Relaxed structures from a DFT study of these cases:
- MoO2Br2 adsorbed on a full inhibitor layer of acetic acid (bound by AcOH + OH* → C2H3O2* + H2O; 3.4 per nm²) on amorphous SiO2 with 4.1 OH per nm²
- the reaction O-H* + MoO2Br2 → O-MoO2Br* + HBr at a full inhibitor layer of acetic acid (bound by AcOH + OH* → C2H3O2* + H2O; 3.4 per nm²) on amorphous SiO2 with 4.1 OH per nm²
- the reaction [C2H3O2]* + MoO2Br2 → Br* + [C2H3O2]MoO2Br at a full inhibitor layer of acetic acid (bound by AcOH + OH* → C2H3O2* + H2O; 3.4 per nm²) on amorphous SiO2 with 4.1 OH per nm²
- MoO2Br2 adsorbed on a full inhibitor layer of acetic acid (bound by AcOH + OH* → C2H3O2* + H2O; 3.4 per nm²), less one molecule per cell, on amorphous SiO2 with 4.1 OH per nm²
- the reaction O-H* + MoO2Br2 → O-MoO2Br* + HBr at a full inhibitor layer of acetic acid (bound by AcOH + OH* → C2H3O2* + H2O; 3.4 per nm²), less one molecule per cell, on amorphous SiO2 with 4.1 OH per nm²
- the reaction [C2H3O2]* + MoO2Br2 → Br* + [C2H3O2]MoO2Br at a full inhibitor layer of acetic acid (bound by AcOH + OH* → C2H3O2* + H2O; 3.4 per nm²), less one molecule per cell, on amorphous SiO2 with 4.1 OH per nm²

They can include metastable forms and reference structures, such as a clean host or a free molecule. Learned potentials proposed many of the starting structures, and made any amorphous part.

A slab (Br2C8H20MoO66Si29), relaxed in r2SCAN+rVV10 with the first 34 atoms held:
126
Lattice="12.0481 0 0 -0.1842 12.0409 0 0 0 27.5" pbc="T T F"
H 6.495 8.504 6
H 1.397 2.37 6.221
H 5.891 4.253 6.189
H 11.44 11.547 6.235
O 0.269 11.591 6.618
O 0.771 2.226 6.933
O 8.161 3.645 7.092
H 10.633 4.226 7.212
Si 6.606 3.958 7.436
Si 6.571 8.685 7.449
Si 0.771 0.764 7.654
O 7.192 10.182 7.743
H 2.94 4.14 7.884
Si 9.444 3.98 8.027
O 5.941 2.668 8.148
O 7.549 7.546 8.092
O 5.076 8.57 8.086
O 2.237 0.405 8.21
O 6.488 5.182 8.481
O 9.145 0.083 8.704
O 11.695 0.874 8.784
O 9.067 5.368 8.81
O 3.884 10.753 8.875
O 9.703 2.679 8.951
Si 7.654 6.183 8.968
Si 7.948 10.878 9
Si 3.326 0.06 9.347
Si 10.2 1.178 9.301
Si 4.285 9.267 9.312
O 8.806 9.659 9.647
O 2.968 8.441 9.835
O 6.863 11.426 10.101
O 5.329 9.28 10.562
O 2.308 11.819 10.685
Si 3.008 4.3 9.331
O 3.011 5.896 9.465
O 4.471 1.164 9.66
Si 5.356 2.518 9.658
O 4.375 3.747 9.989
O 1.798 3.608 10.16
O 7.315 6.466 10.517
Si 2.857 7.024 10.578
O 6.542 2.642 10.763
O 10.343 1.101 10.905
Si 9.214 9.484 11.21
O 1.417 6.788 11.296
O 10.701 10.02 11.462
O 11.742 3.278 11.571
O 4.143 7.032 11.581
Si 1.311 3.31 11.68
O 9.034 7.97 11.729
Si 7.112 11.48 11.713
O 9.045 3.172 11.763
Si 10.459 2.365 11.929
Si 4.99 8.396 11.923
Si 7.599 2.458 11.972
Si 7.696 7.082 11.953
Si 2.02 0.288 12.143
O 7.91 0.877 12.064
O 8.196 10.367 12.088
O 1.984 1.923 12.21
O 0.335 11.82 12.377
O 6.428 7.945 12.519
O 1.725 4.572 12.657
Si 1.187 6.114 12.757
Si 11.408 10.618 12.788
O 5.889 11.252 12.754
O 4.015 9.224 12.904
O 8.032 5.916 13.004
O 2.786 11.59 13.225
O 10.741 1.818 13.411
O 7.038 2.851 13.445
O 11.731 6.077 13.382
O 0.207 9.357 13.351
H 5.798 5.179 13.651
O 1.927 7.19 13.743
O 10.312 11.254 13.816
Si 3.367 10.272 13.966
H 4.602 6.27 14.371
Si 1.125 8.493 14.368
Si 5.896 11.372 14.393
Si 10.236 0.704 14.46
C 5.213 5.38 14.543
Si 8.548 5.675 14.516
O 9.193 4.207 14.606
H 4.534 4.55 14.735
O 6.129 0.866 14.822
O 8.692 1.08 14.778
Si 7.327 1.945 14.776
Si 11.279 6.502 14.902
O 9.696 6.776 14.903
O 2.268 9.499 14.878
O 7.163 10.461 14.944
O 4.544 10.728 14.96
O 0.064 7.812 15.397
O 1.84 1.208 15.521
H 9.392 3.875 15.519
H 9.424 9.429 15.511
H 2.092 5.476 15.624
O 7.351 5.949 15.596
O 11.028 0.739 15.85
C 6.036 5.616 15.775
H 2.425 3.731 15.919
O 11.576 5.285 15.951
O 7.114 2.841 16.123
C 0.381 4.26 16.106
O 11.965 3.149 16.226
C 1.828 4.594 16.206
C 7.742 10.545 16.161
C 8.769 9.494 16.378
H 8.263 8.528 16.463
Mo 0.666 0.875 16.687
O 5.59 5.578 16.886
O 7.423 11.402 16.959
O 9.077 3.349 17.081
O 0.765 11.311 17.1
C 7.905 3.081 17.206
H 2.042 4.819 17.255
H 9.338 9.69 17.282
H 8.655 11.847 18.144
C 7.157 3.025 18.484
H 6.396 3.808 18.465
H 6.641 2.067 18.564
Br 1.294 1.975 18.78
Br 9.904 0.252 19.036
H 7.838 3.168 19.317

A slab (BrC8H19MoO66Si29), relaxed in r2SCAN+rVV10 with the first 34 atoms held:
124
Lattice="12.0481 0 0 -0.1842 12.0409 0 0 0 27.5" pbc="T T F"
H 6.495 8.504 6
H 1.397 2.37 6.221
H 5.891 4.253 6.189
H 11.44 11.547 6.235
O 0.269 11.591 6.618
O 0.771 2.226 6.933
O 8.161 3.645 7.092
H 10.633 4.226 7.212
Si 6.606 3.958 7.436
Si 6.571 8.685 7.449
Si 0.771 0.764 7.654
O 7.192 10.182 7.743
H 2.94 4.14 7.884
Si 9.444 3.98 8.027
O 5.941 2.668 8.148
O 7.549 7.546 8.092
O 5.076 8.57 8.086
O 2.237 0.405 8.21
O 6.488 5.182 8.481
O 9.145 0.083 8.704
O 11.695 0.874 8.784
O 9.067 5.368 8.81
O 3.884 10.753 8.875
O 9.703 2.679 8.951
Si 7.654 6.183 8.968
Si 7.948 10.878 9
Si 3.326 0.06 9.347
Si 10.2 1.178 9.301
Si 4.285 9.267 9.312
O 8.806 9.659 9.647
O 2.968 8.441 9.835
O 6.863 11.426 10.101
O 5.329 9.28 10.562
O 2.308 11.819 10.685
Si 3.006 4.301 9.33
O 3.01 5.896 9.465
O 4.47 1.164 9.659
Si 5.354 2.518 9.656
O 4.372 3.746 9.989
O 1.792 3.612 10.154
O 7.319 6.462 10.519
Si 2.855 7.024 10.578
O 6.541 2.642 10.76
O 10.341 1.099 10.906
Si 9.213 9.486 11.212
O 1.412 6.789 11.294
O 10.698 10.025 11.474
O 11.741 3.274 11.576
O 4.142 7.031 11.581
Si 1.31 3.311 11.675
O 9.031 7.972 11.731
Si 7.109 11.48 11.713
O 9.044 3.176 11.753
Si 10.454 2.365 11.927
Si 4.989 8.396 11.92
Si 7.599 2.461 11.968
Si 7.694 7.082 11.956
Si 2.019 0.29 12.143
O 7.903 0.88 12.073
O 8.199 10.373 12.088
O 1.988 1.926 12.2
O 0.329 11.832 12.381
O 6.425 7.946 12.518
O 1.72 4.575 12.653
O 5.882 11.24 12.742
Si 1.184 6.117 12.756
Si 11.404 10.629 12.797
O 4.01 9.224 12.896
O 8.022 5.923 13.02
O 2.777 11.589 13.229
O 10.717 1.827 13.416
O 7.05 2.869 13.44
O 11.729 6.079 13.391
O 0.21 9.371 13.359
H 5.78 5.088 13.746
O 1.925 7.195 13.736
O 10.316 11.267 13.836
Si 3.372 10.271 13.963
H 4.743 6.385 14.351
Si 1.131 8.5 14.364
Si 5.903 11.366 14.385
Si 10.22 0.715 14.471
Si 8.536 5.713 14.537
C 5.211 5.43 14.607
O 9.172 4.242 14.66
O 6.112 0.874 14.775
O 8.683 1.092 14.815
Si 7.309 1.948 14.766
H 4.421 4.72 14.841
Si 11.267 6.53 14.9
O 9.688 6.821 14.893
O 2.284 9.49 14.877
O 7.186 10.488 14.931
O 4.548 10.727 14.955
O 1.837 1.459 15.305
H 2.281 3.897 15.386
O 0.073 7.822 15.401
H 9.347 3.907 15.574
O 7.351 6.013 15.621
H 2.019 5.632 15.783
C 6.051 5.637 15.83
H 9.475 9.673 15.774
O 11.045 0.781 15.853
O 11.532 5.313 15.967
O 7.073 2.85 16.104
C 0.345 4.301 16.104
C 1.802 4.604 16.064
C 7.602 10.573 16.235
O 11.937 3.194 16.303
Mo 0.756 0.968 16.506
H 8.294 8.592 16.486
C 8.695 9.607 16.533
O 0.956 11.392 16.773
O 5.639 5.554 16.952
O 7.106 11.353 17.006
O 9.007 3.306 17.139
H 2.212 4.412 17.06
C 7.833 3.028 17.219
H 9.099 9.798 17.524
H 6.603 1.885 18.492
C 7.051 2.88 18.47
H 6.238 3.609 18.451
Br 1.332 1.863 18.701
H 7.689 3.039 19.334

A slab (C8H20O64Si29), relaxed in r2SCAN+rVV10 with the first 34 atoms held:
121
Lattice="12.0481 0 0 -0.1842 12.0409 0 0 0 27.5" pbc="T T F"
H 6.495 8.504 6
H 1.397 2.37 6.221
H 5.891 4.253 6.189
H 11.44 11.547 6.235
O 0.269 11.591 6.618
O 0.771 2.226 6.933
O 8.161 3.645 7.092
H 10.633 4.226 7.212
Si 6.606 3.958 7.436
Si 6.571 8.685 7.449
Si 0.771 0.764 7.654
O 7.192 10.182 7.743
H 2.94 4.14 7.884
Si 9.444 3.98 8.027
O 5.941 2.668 8.148
O 7.549 7.546 8.092
O 5.076 8.57 8.086
O 2.237 0.405 8.21
O 6.488 5.182 8.481
O 9.145 0.083 8.704
O 11.695 0.874 8.784
O 9.067 5.368 8.81
O 3.884 10.753 8.875
O 9.703 2.679 8.951
Si 7.654 6.183 8.968
Si 7.948 10.878 9
Si 3.326 0.06 9.347
Si 10.2 1.178 9.301
Si 4.285 9.267 9.312
O 8.806 9.659 9.647
O 2.968 8.441 9.835
O 6.863 11.426 10.101
O 5.329 9.28 10.562
O 2.308 11.819 10.685
Si 2.998 4.3 9.328
O 2.998 5.895 9.466
O 4.47 1.165 9.662
Si 5.351 2.525 9.657
O 4.367 3.75 9.985
O 1.789 3.583 10.137
O 7.31 6.468 10.514
Si 2.845 7.023 10.582
O 6.536 2.667 10.764
O 10.335 1.101 10.907
Si 9.208 9.492 11.215
O 1.41 6.777 11.301
O 10.694 10.019 11.486
O 11.739 3.275 11.57
O 4.136 7.036 11.58
Si 1.31 3.313 11.666
O 9.016 7.981 11.734
Si 7.108 11.494 11.711
O 9.044 3.184 11.767
Si 10.454 2.367 11.927
Si 7.683 7.084 11.95
Si 4.981 8.395 11.922
Si 7.591 2.482 11.971
Si 2.011 0.291 12.135
O 7.888 0.9 12.055
O 8.204 10.394 12.092
O 1.973 1.922 12.21
O 0.327 11.818 12.358
O 6.42 7.948 12.521
O 1.744 4.568 12.624
Si 1.218 6.106 12.779
Si 11.418 10.614 12.803
O 5.887 11.26 12.755
O 4.005 9.25 12.887
O 8.046 5.912 12.989
O 2.759 11.612 13.253
O 10.725 1.825 13.415
O 11.754 6.07 13.398
O 0.216 9.359 13.368
O 7.045 2.877 13.454
O 1.957 7.232 13.701
O 10.37 11.261 13.874
Si 3.361 10.278 13.961
Si 1.147 8.483 14.363
Si 5.891 11.385 14.392
Si 10.235 0.709 14.472
Si 8.537 5.742 14.509
O 8.664 1.034 14.733
O 9.103 4.245 14.696
O 6.101 0.891 14.805
Si 7.327 1.937 14.754
Si 11.296 6.501 14.907
O 9.712 6.808 14.89
O 2.271 9.512 14.894
O 7.164 10.499 14.959
O 4.536 10.741 14.958
O 7.184 6.144 15.382
O 0.098 7.798 15.411
H 9.451 3.995 15.568
O 1.627 5.051 15.608
O 11.009 0.807 15.887
H 9.583 9.889 15.856
O 11.48 5.258 15.993
O 7.205 2.775 16.17
C 0.645 4.684 16.205
H 8.437 8.629 16.23
C 7.623 10.596 16.238
H 10.573 1.409 16.508
C 8.737 9.641 16.502
H 0.493 2.634 16.629
C 7.111 6.035 16.725
H 4.988 5.991 16.792
H 5.684 7.587 16.969
O 7.16 11.381 17.028
O 9.262 2.736 17.07
C 8.056 2.739 17.215
C 0.601 3.566 17.191
C 5.81 6.541 17.256
O 8.018 5.577 17.379
H 9.035 9.692 17.545
H 1.546 3.52 17.729
H 11.803 3.659 17.869
H 5.779 6.441 18.337
C 7.357 2.685 18.526
H 6.488 3.339 18.517
H 7.003 1.658 18.659
H 8.04 2.949 19.328

A slab (Br2C8H20MoO66Si29), relaxed in r2SCAN+rVV10 with the first 34 atoms held:
126
Lattice="12.0481 0 0 -0.1842 12.0409 0 0 0 27.5" pbc="T T F"
H 6.495 8.504 6
H 1.397 2.37 6.221
H 5.891 4.253 6.189
H 11.44 11.547 6.235
O 0.269 11.591 6.618
O 0.771 2.226 6.933
O 8.161 3.645 7.092
H 10.633 4.226 7.212
Si 6.606 3.958 7.436
Si 6.571 8.685 7.449
Si 0.771 0.764 7.654
O 7.192 10.182 7.743
H 2.94 4.14 7.884
Si 9.444 3.98 8.027
O 5.941 2.668 8.148
O 7.549 7.546 8.092
O 5.076 8.57 8.086
O 2.237 0.405 8.21
O 6.488 5.182 8.481
O 9.145 0.083 8.704
O 11.695 0.874 8.784
O 9.067 5.368 8.81
O 3.884 10.753 8.875
O 9.703 2.679 8.951
Si 7.654 6.183 8.968
Si 7.948 10.878 9
Si 3.326 0.06 9.347
Si 10.2 1.178 9.301
Si 4.285 9.267 9.312
O 8.806 9.659 9.647
O 2.968 8.441 9.835
O 6.863 11.426 10.101
O 5.329 9.28 10.562
O 2.308 11.819 10.685
Si 3 4.299 9.329
O 2.999 5.894 9.461
O 4.468 1.166 9.663
Si 5.351 2.523 9.657
O 4.368 3.749 9.984
O 1.794 3.593 10.154
O 7.315 6.464 10.516
Si 2.855 7.023 10.576
O 6.531 2.657 10.766
O 10.327 1.099 10.906
Si 9.206 9.491 11.217
O 1.415 6.789 11.293
O 10.689 10.023 11.502
O 11.73 3.267 11.558
O 4.142 7.029 11.575
Si 1.298 3.311 11.673
O 9.02 7.979 11.733
Si 7.106 11.491 11.712
O 9.031 3.184 11.767
Si 10.44 2.368 11.921
Si 4.987 8.389 11.92
Si 7.581 2.476 11.98
Si 7.687 7.08 11.954
Si 2.005 0.286 12.132
O 7.887 0.894 12.064
O 8.199 10.389 12.093
O 1.971 1.921 12.224
O 0.32 11.826 12.362
O 6.424 7.949 12.518
O 1.703 4.57 12.647
O 5.88 11.252 12.748
Si 1.187 6.116 12.755
Si 11.413 10.62 12.817
O 4 9.233 12.884
O 8.047 5.917 13.002
O 2.754 11.598 13.247
O 10.709 1.838 13.411
O 11.712 6.114 13.351
O 0.234 9.37 13.366
O 7.025 2.867 13.456
O 1.927 7.188 13.737
O 10.373 11.278 13.891
Si 3.363 10.263 13.957
Si 1.143 8.48 14.375
Si 5.895 11.378 14.385
Si 10.23 0.731 14.482
Si 8.489 5.75 14.541
H 3.029 1.655 14.743
O 8.998 4.238 14.737
O 6.091 0.882 14.797
O 8.661 1.054 14.759
Si 7.309 1.945 14.771
Si 11.3 6.5 14.89
O 9.716 6.763 14.93
O 2.276 9.502 14.894
O 7.184 10.506 14.94
O 4.536 10.736 14.951
O 7.179 6.288 15.39
O 0.061 7.819 15.4
H 1.503 1.298 15.635
H 9.301 3.939 15.616
C 2.556 1.583 15.717
O 11.046 0.844 15.873
O 3.238 3.885 15.907
H 8.835 8.879 15.887
O 7.138 2.758 16.192
Br 11.864 4.836 16.233
H 9.717 10.354 16.236
C 7.622 10.617 16.229
H 3.056 0.813 16.31
C 2.654 2.869 16.428
H 10.684 1.491 16.495
C 8.826 9.778 16.499
C 7.184 6.361 16.749
O 2.88 6.495 16.745
H 5.215 7.181 16.767
H 6.504 8.34 16.988
O 7.077 11.339 17.025
O 9.209 2.803 17.052
C 8.006 2.781 17.229
C 6.177 7.334 17.257
O 7.96 5.712 17.406
O 2.172 3.056 17.589
Mo 3.004 5.064 17.63
H 8.878 9.541 17.559
O 4.577 4.971 18.216
H 6.083 7.254 18.334
C 7.333 2.769 18.549
H 6.533 3.509 18.56
H 6.879 1.784 18.684
H 8.052 2.964 19.337
Br 1.629 5.433 19.585

A slab (BrC6H17O62Si29), relaxed in r2SCAN+rVV10 with the first 34 atoms held:
115
Lattice="12.0481 0 0 -0.1842 12.0409 0 0 0 27.5" pbc="T T F"
H 6.495 8.504 6
H 1.397 2.37 6.221
H 5.891 4.253 6.189
H 11.44 11.547 6.235
O 0.269 11.591 6.618
O 0.771 2.226 6.933
O 8.161 3.645 7.092
H 10.633 4.226 7.212
Si 6.606 3.958 7.436
Si 6.571 8.685 7.449
Si 0.771 0.764 7.654
O 7.192 10.182 7.743
H 2.94 4.14 7.884
Si 9.444 3.98 8.027
O 5.941 2.668 8.148
O 7.549 7.546 8.092
O 5.076 8.57 8.086
O 2.237 0.405 8.21
O 6.488 5.182 8.481
O 9.145 0.083 8.704
O 11.695 0.874 8.784
O 9.067 5.368 8.81
O 3.884 10.753 8.875
O 9.703 2.679 8.951
Si 7.654 6.183 8.968
Si 7.948 10.878 9
Si 3.326 0.06 9.347
Si 10.2 1.178 9.301
Si 4.285 9.267 9.312
O 8.806 9.659 9.647
O 2.968 8.441 9.835
O 6.863 11.426 10.101
O 5.329 9.28 10.562
O 2.308 11.819 10.685
Si 2.994 4.299 9.33
O 2.994 5.894 9.467
O 4.47 1.165 9.661
Si 5.35 2.523 9.657
O 4.363 3.748 9.983
O 1.783 3.598 10.15
O 7.318 6.462 10.519
Si 2.853 7.025 10.58
O 6.53 2.663 10.768
O 10.326 1.094 10.905
Si 9.209 9.489 11.214
O 1.413 6.805 11.299
O 10.694 10.022 11.476
O 11.726 3.263 11.565
O 4.142 7.03 11.577
Si 1.294 3.312 11.672
O 9.02 7.978 11.737
Si 7.106 11.485 11.712
O 9.033 3.177 11.77
Si 10.442 2.356 11.929
Si 4.984 8.393 11.921
Si 7.583 2.472 11.977
Si 7.688 7.08 11.957
Si 2.01 0.295 12.134
O 7.883 0.89 12.058
O 8.204 10.388 12.092
O 1.977 1.929 12.212
O 0.32 11.837 12.342
O 6.421 7.946 12.519
O 1.696 4.577 12.639
Si 1.176 6.119 12.754
Si 11.427 10.618 12.786
O 5.882 11.241 12.75
O 3.991 9.238 12.878
O 8.048 5.917 13.009
O 11.698 6.131 13.342
O 0.267 9.368 13.303
O 2.75 11.606 13.252
O 10.713 1.812 13.413
O 7.035 2.856 13.461
O 1.922 7.173 13.756
O 10.384 11.245 13.872
Si 3.357 10.271 13.956
Si 1.136 8.489 14.348
Si 5.894 11.359 14.389
Si 10.245 0.694 14.478
Si 8.523 5.703 14.53
O 8.671 1.014 14.744
O 9.075 4.202 14.69
O 6.107 0.861 14.805
Si 7.329 1.912 14.759
Si 11.303 6.507 14.892
O 9.711 6.746 14.943
O 2.273 9.494 14.888
O 7.172 10.468 14.94
O 4.536 10.72 14.951
O 7.182 6.132 15.41
O 0.036 7.859 15.372
H 9.387 3.899 15.562
O 11.047 0.776 15.873
H 8.603 8.67 16.035
H 9.64 10.075 16.05
O 7.194 2.745 16.176
Br 11.966 4.889 16.222
C 7.587 10.539 16.237
H 10.719 1.449 16.483
C 8.746 9.641 16.507
C 7.162 6.062 16.76
H 5.046 6.284 16.863
O 9.265 2.74 17.04
O 7.058 11.271 17.035
H 5.951 7.76 17.13
C 8.063 2.713 17.211
C 5.938 6.688 17.341
O 8.06 5.55 17.383
H 8.902 9.544 17.577
H 5.908 6.527 18.414
C 7.385 2.623 18.529
H 7.02 1.597 18.638
H 6.521 3.284 18.551
H 8.08 2.859 19.329
